Relaxed surfaces of InAl4As5 (C2221)

Miller indices refer to the conventional cell with roughly a = 28.7 Å, b = 5.7 Å, c = 5.7 Å. A slab's termination, or an adsorbate's site, needn't be the most stable one. Unless it was free, the lattice is the bulk crystal's, which may come from another functional.

A (510) slab (24 Al, 30 As and 6 In atoms), relaxed in r2SCAN+rVV10:
60
Lattice="5.7429 0 0 0 20.2987 0 0 0 24.6814" pbc="T T F"
As 4.194 13.25 6.886
As 4.417 4.935 7.029
As 4.504 9.275 7.005
As 4.343 0.956 7.116
As 4.422 17.272 7.118
In 3.184 7.13 7.665
Al 3.205 11.197 7.7
Al 3.196 15.283 7.73
Al 3.193 2.981 7.763
Al 3.207 19.246 7.802
In 5.622 13.218 9.121
Al 5.635 0.971 9.204
As 1.257 3.02 9.209
Al 5.619 5.05 9.167
Al 5.624 9.145 9.193
As 1.396 11.088 9.315
As 1.399 15.337 9.343
Al 5.642 17.285 9.253
As 1.345 19.282 9.349
As 1.237 7.09 9.393
As 4.128 9.154 11.183
As 4.293 0.901 11.295
As 4.306 5.17 11.266
As 4.23 17.231 11.307
In 2.773 3.04 11.377
Al 2.763 7.098 11.352
Al 2.776 11.2 11.359
As 4.187 13.208 11.353
Al 2.788 15.23 11.384
Al 2.791 19.244 11.368
Al 5.647 0.972 13.322
Al 5.634 5.074 13.33
In 5.644 9.132 13.305
Al 5.662 13.227 13.313
Al 5.659 17.241 13.297
As 1.315 19.263 13.328
As 1.434 7.003 13.415
As 1.421 11.272 13.387
As 1.359 15.24 13.375
As 1.256 3.018 13.498
As 4.108 5.082 15.289
As 4.217 13.189 15.333
As 4.271 17.134 15.339
As 4.268 1.085 15.366
Al 2.771 15.185 15.429
Al 2.753 3.028 15.488
Al 2.748 7.122 15.515
As 4.128 9.152 15.473
Al 2.764 11.201 15.477
In 2.75 19.253 15.561
Al 0.321 9.191 16.919
Al 0.335 13.225 16.879
Al 0.334 0.975 16.982
In 0.313 5.042 17.017
Al 0.325 17.188 16.951
As 1.472 11.216 17.565
As 1.551 15.199 17.563
As 1.632 2.897 17.677
As 1.546 7.237 17.652
As 1.322 19.221 17.795

A (510) slab (24 Al, 30 As and 6 In atoms), relaxed in r2SCAN+rVV10:
60
Lattice="5.7429 0 0 0 20.2987 0 0 0 24.7079" pbc="T T F"
As 1.337 19.262 6.908
As 1.567 6.99 7.039
As 1.506 3.008 7.083
As 1.599 11.33 7.075
As 1.515 15.245 7.114
Al 0.315 1.003 7.704
Al 0.34 5.026 7.747
In 0.312 9.163 7.684
Al 0.345 13.253 7.827
Al 0.31 17.24 7.756
Al 2.772 3.038 9.185
As 4.136 5.086 9.184
Al 2.756 7.12 9.187
Al 2.758 11.196 9.243
Al 2.764 15.19 9.231
In 2.735 19.293 9.165
As 4.282 1.104 9.328
As 4.127 9.153 9.418
As 4.209 13.185 9.379
As 4.239 17.158 9.359
As 1.288 15.211 11.236
As 1.441 2.944 11.282
In 5.653 5.073 11.344
As 1.417 7.216 11.275
As 1.356 11.178 11.301
Al 5.656 1.007 11.386
Al 5.643 9.169 11.389
Al 5.65 13.173 11.396
Al 5.645 17.24 11.386
As 1.285 19.262 11.382
As 4.156 1.033 13.325
Al 2.773 3.056 13.322
Al 2.779 7.123 13.312
Al 2.772 11.127 13.319
Al 2.784 19.289 13.322
As 4.227 9.117 13.407
As 4.289 13.08 13.433
In 2.782 15.222 13.364
As 4.312 17.352 13.426
As 4.159 5.085 13.472
As 1.368 3.138 15.349
As 1.338 7.111 15.329
As 1.256 11.143 15.29
As 1.411 19.191 15.38
In 5.607 1.003 15.543
Al 5.635 5.105 15.476
Al 5.629 9.1 15.465
Al 5.628 13.176 15.521
As 1.264 15.209 15.524
Al 5.643 17.257 15.522
Al 3.217 7.043 16.881
Al 3.182 3.056 16.952
In 3.184 11.132 17.024
Al 3.211 15.27 16.961
Al 3.187 19.292 17.004
As 4.386 5.051 17.594
As 4.471 8.966 17.633
As 4.377 17.288 17.625
As 4.438 13.306 17.669
As 4.209 1.034 17.8

A (011) slab (48 Al, 60 As and 12 In atoms), relaxed in r2SCAN+rVV10:
120
Lattice="8.1209 0 0 0 28.7046 0 0 0 24.7296" pbc="T T F"
As 4.07 17.142 6.95
As 0 22.902 6.921
As 0.113 5.869 7.029
As 3.952 5.873 7.023
As 4.07 0.028 7.09
As 4.154 11.723 7.06
As 8.031 11.739 7.077
As 8.117 17.284 7.134
As 8.115 28.677 7.114
As 4.065 22.982 7.157
Al 2.036 4.616 7.732
In 6.09 4.591 7.681
In 2.03 10.412 7.708
Al 6.094 10.484 7.743
Al 2.03 16.107 7.766
Al 6.097 16.088 7.781
Al 2.006 21.835 7.776
Al 6.12 21.83 7.777
Al 2.053 27.587 7.797
Al 6.072 27.569 7.796
As 6.093 8.488 9.112
Al 0.001 1.265 9.206
Al 4.062 1.263 9.217
As 2.032 2.669 9.17
Al 0.007 7.083 9.162
Al 4.058 7.082 9.159
Al 0 12.893 9.243
Al 4.066 12.878 9.225
Al 0.003 18.531 9.247
In 4.064 18.525 9.213
In 0 24.245 9.211
Al 4.064 24.272 9.248
As 6.092 2.649 9.396
As 2.034 8.463 9.417
As 2.041 14.286 9.364
As 6.085 14.283 9.406
As 1.934 20.037 9.402
As 6.193 20.035 9.407
As 2.121 25.762 9.384
As 6.003 25.767 9.404
As 4.179 5.721 11.24
As 8.005 5.725 11.241
In 2.029 4.218 11.322
Al 6.095 4.186 11.339
In 6.09 9.949 11.327
As 0.09 11.488 11.286
As 3.975 11.499 11.288
As 0.009 17.083 11.266
As 4.063 22.82 11.254
As 0.021 28.619 11.293
As 4.043 28.614 11.315
Al 2.035 9.99 11.366
Al 2.03 15.669 11.419
Al 6.097 15.695 11.43
As 4.057 17.075 11.433
Al 2.04 21.425 11.446
Al 6.085 21.424 11.45
Al 2.028 27.186 11.404
Al 6.097 27.219 11.409
As 0.002 22.817 11.45
Al 0.005 1.317 13.311
Al 4.059 1.342 13.3
As 6.099 2.722 13.297
Al 4.07 7.072 13.28
Al 8.115 7.073 13.283
As 2.033 8.465 13.279
Al 0.007 12.834 13.326
Al 4.059 12.866 13.321
As 2.014 14.266 13.437
As 6.112 14.262 13.414
Al 4.061 18.538 13.391
In 0.006 18.57 13.407
Al 0 24.342 13.363
In 4.066 24.301 13.403
As 1.945 25.84 13.444
As 6.181 25.851 13.441
As 2.026 2.73 13.463
As 6.093 8.468 13.476
As 2.15 20.078 13.488
As 5.976 20.073 13.49
As 0.101 5.684 15.327
As 3.962 5.682 15.322
As 4.153 11.415 15.326
As 8.034 11.41 15.346
As 4.064 17.001 15.334
As 0.001 22.816 15.313
As 4.071 28.636 15.324
As 8.115 28.639 15.366
Al 2.031 4.179 15.483
In 6.092 4.173 15.517
In 2.035 9.893 15.519
Al 6.092 9.919 15.481
Al 2.034 15.618 15.523
Al 6.094 15.615 15.512
Al 2.035 27.245 15.487
Al 6.09 27.23 15.504
As 0.002 17.021 15.56
Al 2.027 21.435 15.568
Al 6.097 21.434 15.57
As 4.063 22.84 15.618
Al 4.058 1.736 16.949
Al 4.084 13.216 16.934
Al 8.103 13.234 16.933
Al 0.005 1.754 16.964
Al 0.029 7.482 16.954
Al 4.036 7.477 16.952
In 4.065 18.943 17.049
Al 8.12 18.968 16.998
In 0.004 24.764 17.022
Al 4.061 24.837 16.986
As 2.038 2.932 17.596
As 6.091 8.63 17.572
As 2.041 14.325 17.616
As 6.085 14.38 17.64
As 1.921 20.221 17.7
As 6.204 20.226 17.706
As 2.125 26.092 17.653
As 6.001 26.075 17.67
As 6.085 2.79 17.78
As 2.034 8.549 17.808

A (601) slab (24 Al, 30 As and 6 In atoms), relaxed in r2SCAN+rVV10 with the first 22 atoms held:
60
Lattice="5.7418 0 0 -2.8709 22.4236 0 0 0 25.1094" pbc="T T F"
Al 0 13.401 10.588
As 1.37 11.39 10.846
Al 0 9.349 10.965
As 1.457 7.36 11.109
Al 0 5.371 11.254
As 1.37 3.331 11.373
Al 0 1.32 11.631
As -1.518 21.729 11.94
Al 2.871 19.677 12.026
As -1.353 17.753 12.226
In 2.871 15.635 12.392
As -1.37 13.51 12.612
Al 2.871 11.573 12.782
As 4.285 9.567 12.947
Al 2.871 7.56 13.113
As 4.372 5.623 13.282
In 2.871 3.498 13.503
As 4.389 1.38 13.668
Al 0 21.88 13.868
As 1.353 19.828 13.954
Al 0 17.813 14.264
As 1.37 15.802 14.522
As 1.482 3.176 7.234
As 0.769 7.607 7.391
As -1.439 21.447 7.436
Al 0.236 5.206 7.856
Al 0.339 1.132 8.008
As -1.276 17.375 7.988
As -1.109 13.437 8.35
Al -2.487 19.455 8.37
As -1.123 8.856 8.805
Al 3.298 15.434 8.841
Al 2.704 7.278 9.043
In 3.341 11.314 9.003
Al 2.765 3.189 9.349
As 4.09 5.233 9.331
As 4.285 1.271 9.615
In -0.083 21.539 9.732
As 1.48 19.437 9.988
Al -0.045 17.507 10.126
As 1.338 15.442 10.26
Al -0.019 13.776 14.705
As 1.429 11.764 14.765
As 1.341 7.722 15.046
Al -0.02 9.775 15.006
Al -0.036 5.702 15.391
As 1.377 3.707 15.628
Al 0.101 1.614 15.749
As -1.296 22.068 15.913
Al 3.312 15.973 15.989
Al 3.313 11.924 16.29
In 2.665 20.046 16.27
As -1.302 18.016 16.437
In 3.279 7.838 16.771
As -1.295 13.979 16.781
Al 3.341 3.681 17.051
Al 0.833 22.037 17.095
As -1.172 10.06 17.159
As 4.548 5.729 17.562
As 4.569 1.756 17.847
